Relaxed surfaces of Na2SiS3 (Cmc21)

Miller indices refer to the conventional cell with roughly a = 13.1 Å, b = 7.6 Å, c = 5.9 Å. A slab's termination, or an adsorbate's site, needn't be the most stable one. Unless it was free, the lattice is the bulk crystal's, which may come from another functional.

A (100) slab (8 Na, 12 S and 4 Si atoms), relaxed in r2SCAN:
24
Lattice="5.7955 0 0 0 7.6444 0 0 0 25.4973" pbc="T T F"
Na 2.842 1.174 7.657
S 0.027 1.645 7.674
S 2.925 5.999 7.674
Na 5.74 6.47 7.657
Si 5.501 2.586 9.499
Si 2.603 5.058 9.499
S 3.342 3.009 9.63
S 0.444 4.636 9.63
S 0.129 1.52 11.244
S 3.027 6.125 11.244
Na 2.949 1.212 11.701
Na 0.052 6.433 11.701
Na 0.052 2.611 13.797
Na 2.949 5.034 13.797
S 3.027 2.302 14.253
S 0.129 5.342 14.253
S 0.444 0.813 15.868
S 3.342 6.831 15.868
Si 2.603 1.236 15.998
Si 5.501 6.409 15.998
S 2.925 2.177 17.823
Na 5.74 2.648 17.84
Na 2.842 4.996 17.84
S 0.027 5.467 17.823

A (010) slab (12 Na, 18 S and 6 Si atoms), relaxed in r2SCAN:
36
Lattice="5.7955 0 0 0 12.9285 0 0 0 24.5969" pbc="T T F"
S 3.416 0 7.322
Na 5.77 4.3 7.837
Na 5.77 8.629 7.837
S 2.951 4.702 8.036
S 2.951 8.227 8.036
Si 5.146 0 8.334
S 0.149 1.777 8.959
S 0.149 11.151 8.959
Na 2.927 2.119 9.143
Si 2.612 6.464 9.085
Na 2.927 10.81 9.143
S 0.438 6.464 9.514
S 3.346 6.464 11.155
Si 5.506 6.464 11.564
Na 0.045 2.116 11.719
Na 0.045 10.812 11.719
S 3.015 1.75 11.977
S 3.015 11.178 11.977
S 0.117 4.714 12.62
S 0.117 8.215 12.62
Na 2.943 4.348 12.878
Na 2.943 8.58 12.878
Si 2.608 0 13.032
S 0.448 0 13.442
S 3.335 0 15.083
Si 5.51 0 15.512
Na 0.029 4.345 15.454
Na 0.029 8.583 15.454
S 3.047 4.687 15.638
S 3.047 8.241 15.638
Si 2.248 6.464 16.263
S 0.054 1.762 16.561
S 0.054 11.166 16.561
Na 2.872 2.165 16.76
Na 2.872 10.764 16.76
S 0.519 6.464 17.274

A (310) slab (12 Na, 18 S and 6 Si atoms), relaxed in r2SCAN with the first 14 atoms held:
36
Lattice="5.7955 0 0 0 13.1632 0 0 0 28.5849" pbc="T T F"
S 2.986 10.597 11.656
S 0.088 1.946 13.174
Na 2.912 1.76 13.667
Si 2.584 10.574 13.7
Na 2.912 6.195 13.751
S 0.088 6.713 13.846
S 0.413 10.259 13.878
S 3.31 8.788 14.707
S 2.986 12.334 14.739
Na 0.014 12.852 14.834
Na 0.014 4.124 14.918
Si 5.482 8.473 14.885
S 2.986 3.937 15.41
S 0.088 8.451 16.929
Na 5.695 2.933 7.88
S 2.843 3.572 7.903
S 5.763 0.528 9.87
Si 2.553 4.167 9.858
Na 2.813 0.083 10.159
S 0.385 4.01 10.34
S 2.95 6.07 10.599
Na 5.764 6.603 11.065
Si 5.424 2.166 11.158
S 3.292 2.594 11.216
Na 5.74 11.269 11.359
Na 2.842 7.778 17.225
S 0.394 3.29 17.369
Si 2.526 3.718 17.427
Na 2.866 12.444 17.519
S 0.052 12.977 17.985
S 3.282 1.874 18.244
Na 5.711 5.801 18.426
Si 5.451 1.717 18.727
S 2.865 5.356 18.715
S 5.741 2.312 20.682
Na 2.797 2.951 20.705
